Relaxed structures from a DFT study of the reaction O-Hf(NEtMe)3* + OH → O-Hf(NEtMe)2(OH)* + NEtMe (ligand's substitution by a radical; following O-H* + Hf(NEtMe)4 → O-Hf(NEtMe)3* + HNEtMe; the grafted Hf is bonded to one O and one OH of the surface) on α-cristobalite SiO2(101) with 4.9 single silanols per nm²

They can include metastable forms and reference structures, such as a clean host or a free molecule. Learned potentials proposed many of the starting structures, and made any amorphous part.

A slab (C6H32HfN2O65Si32), relaxed in r2SCAN+rVV10 with the first 40 atoms held:
138
Lattice="12.8567 0 0 -2.0524 12.6918 0 0 0 25" pbc="T T F"
H 7.08 2.814 6
H 3.353 5.987 6
H -0.375 9.16 6
H 8.755 12.333 6
H 1.73 0.184 6.474
H 10.859 3.357 6.474
H 7.132 6.53 6.474
H 3.405 9.703 6.474
O 5.86 1.102 7.332
O 2.133 4.275 7.332
O 11.262 7.448 7.332
O 7.535 10.621 7.332
Si 6.589 2.542 7.355
Si 2.862 5.715 7.355
Si -0.866 8.888 7.355
Si 8.264 12.061 7.355
Si 2.254 0.295 7.843
O 9.267 0.518 7.774
Si 11.383 3.467 7.843
O 5.539 3.691 7.774
Si 7.656 6.64 7.843
O 1.812 6.864 7.774
Si 3.929 9.813 7.843
O 10.941 10.037 7.774
O 0 2.816 7.898
O 9.129 5.989 7.898
O 5.402 9.162 7.898
O 1.675 12.335 7.898
Si 5.232 0.017 8.345
O 2.383 1.84 8.29
Si 1.505 3.19 8.345
O 11.512 5.013 8.29
Si 10.634 6.363 8.345
O 7.785 8.186 8.29
Si 6.907 9.536 8.345
O 4.058 11.358 8.29
O 7.806 2.577 8.414
O 4.078 5.75 8.414
O 0.351 8.923 8.414
O 9.481 12.096 8.414
Si 1.65 8.062 8.849
Si 9.108 1.72 8.852
O 10.407 2.677 8.864
Si 5.379 4.893 8.851
O 6.68 5.85 8.862
O 2.95 9.022 8.863
Si 10.78 11.238 8.853
O -0.775 12.194 8.863
O 5.217 0.667 9.824
O 1.52 3.836 9.82
O 10.659 7.012 9.821
O 6.913 10.189 9.823
O 1.471 7.434 10.325
O 10.583 10.662 10.349
O 8.939 1.145 10.357
O 5.205 4.316 10.35
O 9.201 5.358 11.236
O 5.451 8.545 11.242
Si 4.554 0.464 11.282
O 0.089 2.177 11.263
Si 0.857 3.604 11.267
Si 9.986 6.774 11.261
Si 6.253 9.949 11.27
O 1.716 11.745 11.293
O 3.569 1.688 11.646
O -0.175 4.807 11.591
O 8.965 7.98 11.591
O 5.242 11.157 11.638
Si 9.423 1.372 11.887
Si 5.683 4.553 11.88
Si 1.944 7.687 11.853
Si 11.082 10.861 11.879
O 7.149 3.932 12.148
O 3.413 7.078 12.139
O 2.071 9.262 12.14
O -0.313 10.23 12.102
O 10.887 0.761 12.164
O 5.817 6.126 12.222
O 9.53 2.94 12.252
O -1.653 12.427 12.256
O 5.764 0.504 12.365
Si 12.444 1.122 12.395
O 2.013 3.661 12.391
Si 8.696 4.315 12.375
O 11.141 6.796 12.394
Si 4.955 7.481 12.368
O 7.419 9.965 12.391
Si 1.236 10.628 12.38
Si -0.388 5.935 12.736
Si 8.743 9.101 12.74
Si 5.016 12.328 12.725
O 8.358 0.599 12.839
Si 3.341 2.823 12.795
O 4.627 3.808 12.846
O 0.884 6.929 12.818
O 10.017 10.09 12.829
O 8.931 4.991 13.841
O 5.184 8.146 13.839
O 1.532 11.164 13.848
O -0.171 1.781 13.865
H 0.743 1.776 14.188
O 2.999 2.196 14.237
H 9.842 4.959 14.166
O -0.733 5.226 14.163
H 6.097 8.129 14.159
O 8.387 8.38 14.159
O 4.643 11.681 14.196
H 8.777 7.515 14.327
H -0.294 4.393 14.364
H 5.017 10.824 14.439
H 2.563 8.552 14.743
H 3.719 1.773 14.778
H -1.101 10.578 15.095
H 1.992 0.153 15.334
H 5.744 1.285 15.275
H 10.559 11.855 15.369
Hf 2.452 11.631 15.534
O 4.906 0.908 15.556
C 2.306 8.381 15.79
C -1.468 11.307 15.822
H 2.147 7.31 15.92
H 1.359 8.886 16.004
C -0.348 12.264 16.219
H 4.346 8.337 16.458
N 3.636 10.31 16.528
C 3.42 8.883 16.691
H 10.997 10.763 16.683
N 0.843 11.601 16.742
H 1.333 0.304 16.953
H 5.717 10.305 16.958
H 4.912 11.869 17.15
C 4.781 10.789 17.278
H 3.183 8.658 17.744
H -0.085 10.17 18.011
C 0.644 10.99 18.037
H 1.587 10.582 18.404
H 4.671 10.599 18.355
H 0.284 11.724 18.772

A slab (C6H32HfN2O65Si32), relaxed in r2SCAN+rVV10 with the first 40 atoms held:
138
Lattice="12.8567 0 0 -2.0524 12.6918 0 0 0 25" pbc="T T F"
H 7.08 2.814 6
H 3.353 5.987 6
H -0.375 9.16 6
H 8.755 12.333 6
H 1.73 0.184 6.474
H 10.859 3.357 6.474
H 7.132 6.53 6.474
H 3.405 9.703 6.474
O 5.86 1.102 7.332
O 2.133 4.275 7.332
O 11.262 7.448 7.332
O 7.535 10.621 7.332
Si 6.589 2.542 7.355
Si 2.862 5.715 7.355
Si -0.866 8.888 7.355
Si 8.264 12.061 7.355
Si 2.254 0.295 7.843
O 9.267 0.518 7.774
Si 11.383 3.467 7.843
O 5.539 3.691 7.774
Si 7.656 6.64 7.843
O 1.812 6.864 7.774
Si 3.929 9.813 7.843
O 10.941 10.037 7.774
O 0 2.816 7.898
O 9.129 5.989 7.898
O 5.402 9.162 7.898
O 1.675 12.335 7.898
Si 5.232 0.017 8.345
O 2.383 1.84 8.29
Si 1.505 3.19 8.345
O 11.512 5.013 8.29
Si 10.634 6.363 8.345
O 7.785 8.186 8.29
Si 6.907 9.536 8.345
O 4.058 11.358 8.29
O 7.806 2.577 8.414
O 4.078 5.75 8.414
O 0.351 8.923 8.414
O 9.481 12.096 8.414
Si 1.651 8.062 8.849
Si 9.107 1.72 8.852
O 10.407 2.677 8.864
Si 5.379 4.893 8.852
O 6.68 5.85 8.862
O 2.95 9.022 8.863
Si 10.78 11.237 8.854
O -0.775 12.193 8.863
O 5.219 0.669 9.823
O 1.521 3.838 9.819
O 10.66 7.011 9.821
O 6.913 10.189 9.823
O 1.471 7.434 10.325
O 8.938 1.145 10.357
O 5.204 4.317 10.351
O 10.581 10.663 10.35
O 9.197 5.361 11.238
O 5.457 8.543 11.246
Si 4.556 0.463 11.28
O 0.09 2.175 11.256
Si 0.856 3.603 11.264
Si 9.987 6.775 11.262
Si 6.256 9.948 11.272
O 1.722 11.741 11.288
O 3.568 1.684 11.644
O -0.177 4.805 11.589
O 8.971 7.985 11.592
O 5.243 11.155 11.642
Si 9.424 1.373 11.887
Si 5.681 4.55 11.881
Si 1.945 7.686 11.853
Si 11.084 10.863 11.88
O 7.148 3.93 12.148
O 3.414 7.078 12.138
O 2.071 9.26 12.144
O -0.31 10.232 12.095
O 10.888 0.763 12.163
O 9.531 2.941 12.25
O 5.816 6.122 12.226
O -1.651 12.429 12.256
O 5.766 0.504 12.363
Si 12.445 1.124 12.392
O 2.013 3.66 12.388
Si 8.694 4.315 12.375
O 11.142 6.793 12.395
Si 4.956 7.48 12.37
O 7.425 9.969 12.39
Si 1.238 10.628 12.377
Si -0.387 5.931 12.736
Si 8.748 9.105 12.743
Si 5.017 12.328 12.725
O 8.359 0.6 12.839
Si 3.338 2.818 12.793
O 4.626 3.802 12.846
O 0.886 6.925 12.817
O 10.023 10.093 12.836
O 8.929 4.989 13.842
O 5.184 8.144 13.842
O 1.533 11.169 13.843
O -0.167 1.789 13.859
H 0.747 1.782 14.182
O 2.991 2.189 14.232
H 9.84 4.957 14.168
O -0.729 5.22 14.163
H 6.097 8.13 14.161
O 8.389 8.382 14.159
O 4.642 11.684 14.197
H 8.776 7.516 14.327
H -0.296 4.382 14.357
H 5.018 10.829 14.443
H 2.547 8.572 14.74
H 3.713 1.766 14.772
H 5.741 1.293 15.244
H -0.194 12.611 15.201
O 4.909 0.919 15.544
Hf 2.445 11.644 15.53
C 2.295 8.393 15.788
H 2.139 7.321 15.91
H 1.347 8.894 16.009
H -1.212 11.672 16.276
C -0.348 12.357 16.257
H 4.338 8.351 16.446
N 3.618 10.32 16.533
H 0.479 1.413 16.611
C 3.411 8.892 16.687
N 0.836 11.654 16.742
C 1.368 0.937 17.03
H 2.199 1.643 16.982
H 5.697 10.329 16.977
H 4.879 11.886 17.169
C 4.755 10.805 17.293
H 3.181 8.658 17.739
H -0.227 10.346 18.011
C 0.64 11.024 18.029
H 1.161 0.722 18.08
H 1.522 10.441 18.297
H 4.639 10.611 18.368
H 0.468 11.75 18.833

A slab (C6H32HfN2O65Si32), relaxed in r2SCAN+rVV10 with the first 40 atoms held:
138
Lattice="12.8567 0 0 -2.0524 12.6918 0 0 0 25" pbc="T T F"
H 7.08 2.814 6
H 3.353 5.987 6
H -0.375 9.16 6
H 8.755 12.333 6
H 1.73 0.184 6.474
H 10.859 3.357 6.474
H 7.132 6.53 6.474
H 3.405 9.703 6.474
O 5.86 1.102 7.332
O 2.133 4.275 7.332
O 11.262 7.448 7.332
O 7.535 10.621 7.332
Si 6.589 2.542 7.355
Si 2.862 5.715 7.355
Si -0.866 8.888 7.355
Si 8.264 12.061 7.355
Si 2.254 0.295 7.843
O 9.267 0.518 7.774
Si 11.383 3.467 7.843
O 5.539 3.691 7.774
Si 7.656 6.64 7.843
O 1.812 6.864 7.774
Si 3.929 9.813 7.843
O 10.941 10.037 7.774
O 0 2.816 7.898
O 9.129 5.989 7.898
O 5.402 9.162 7.898
O 1.675 12.335 7.898
Si 5.232 0.017 8.345
O 2.383 1.84 8.29
Si 1.505 3.19 8.345
O 11.512 5.013 8.29
Si 10.634 6.363 8.345
O 7.785 8.186 8.29
Si 6.907 9.536 8.345
O 4.058 11.358 8.29
O 7.806 2.577 8.414
O 4.078 5.75 8.414
O 0.351 8.923 8.414
O 9.481 12.096 8.414
Si 9.105 1.719 8.854
O 10.407 2.674 8.865
Si 5.379 4.893 8.85
O 6.68 5.85 8.862
Si 1.651 8.063 8.852
O 2.951 9.022 8.863
Si 10.779 11.237 8.854
O -0.775 12.193 8.864
O 5.219 0.662 9.825
O 1.525 3.824 9.827
O 10.66 7.005 9.823
O 6.928 10.199 9.815
O 5.205 4.321 10.35
O 1.476 7.459 10.339
O 10.573 10.664 10.349
O 8.913 1.145 10.356
O 0.076 2.157 11.247
O 9.223 5.33 11.243
O 5.47 8.522 11.193
Si 4.554 0.448 11.28
Si 0.857 3.579 11.272
Si 9.996 6.754 11.266
Si 6.259 9.933 11.252
O 1.719 11.727 11.288
O 3.574 1.673 11.646
O -0.167 4.787 11.599
O 8.967 7.954 11.598
O 5.23 11.125 11.618
Si 9.399 1.346 11.89
Si 5.682 4.554 11.88
Si 1.948 7.697 11.872
Si 11.07 10.853 11.881
O 10.868 0.734 12.131
O 7.147 3.931 12.147
O 3.425 7.1 12.144
O -0.322 10.225 12.093
O 5.818 6.124 12.233
O 2.059 9.266 12.204
O 9.509 2.908 12.281
O -1.668 12.417 12.272
O 5.763 0.476 12.366
Si 12.418 1.109 12.378
O 2.002 3.612 12.41
Si 8.696 4.299 12.384
O 11.156 6.785 12.392
Si 4.972 7.492 12.35
O 7.42 9.95 12.377
Si 1.217 10.636 12.393
Si -0.377 5.92 12.741
Si 8.739 9.083 12.738
Si 5.003 12.28 12.719
O 8.345 0.553 12.843
Si 3.351 2.802 12.801
O 4.621 3.809 12.837
O 0.898 6.91 12.823
O 10.013 10.072 12.833
O -0.232 1.792 13.842
O 8.929 4.984 13.845
O 5.237 8.208 13.793
O 1.469 11.223 13.853
H 6.154 8.18 14.105
H 0.65 1.726 14.232
H 9.837 4.952 14.176
O -0.727 5.214 14.167
O 8.368 8.365 14.154
O 4.62 11.581 14.167
O 3.067 2.165 14.251
H 8.742 7.493 14.323
H 4.888 10.659 14.293
H -0.301 4.372 14.361
H 3.84 1.824 14.774
H 2.72 8.005 14.979
H 5.951 1.306 15.151
H -0.511 12.389 15.173
O 5.111 0.979 15.481
Hf 2.42 11.769 15.495
C 2.864 7.841 16.049
H 3.89 7.503 16.197
C -0.513 12.353 16.268
H 0.03 1.2 16.438
H 2.194 7.039 16.366
H 5.313 9.353 16.382
H 1.699 1.807 16.533
N 3.39 10.269 16.46
H -1.224 11.557 16.547
H 1.512 9.387 16.666
H 5.302 11.087 16.735
N 0.822 11.983 16.719
C 1.031 0.991 16.821
C 2.563 9.117 16.825
C 4.764 10.151 16.902
H 0.965 0.974 17.909
H 2.668 8.927 17.905
H 4.817 9.928 17.977
C 0.885 11.764 18.153
H 1.856 11.35 18.431
H 0.109 11.055 18.479
H 0.749 12.688 18.726

A molecule (C3H8N, net moment 1 μB), relaxed in r2SCAN+rVV10:
12
C3H8N
C -0.294 0.362 1.779
C 0.04 -0.283 0.446
N -0.149 0.621 -0.652
C 0.187 0.018 -1.907
H -1.33 0.702 1.787
H 0.344 1.229 1.952
H -0.153 -0.342 2.6
H 1.08 -0.652 0.444
H -0.579 -1.183 0.286
H 1.246 -0.277 -1.93
H 0 0.709 -2.728
H -0.39 -0.904 -2.078
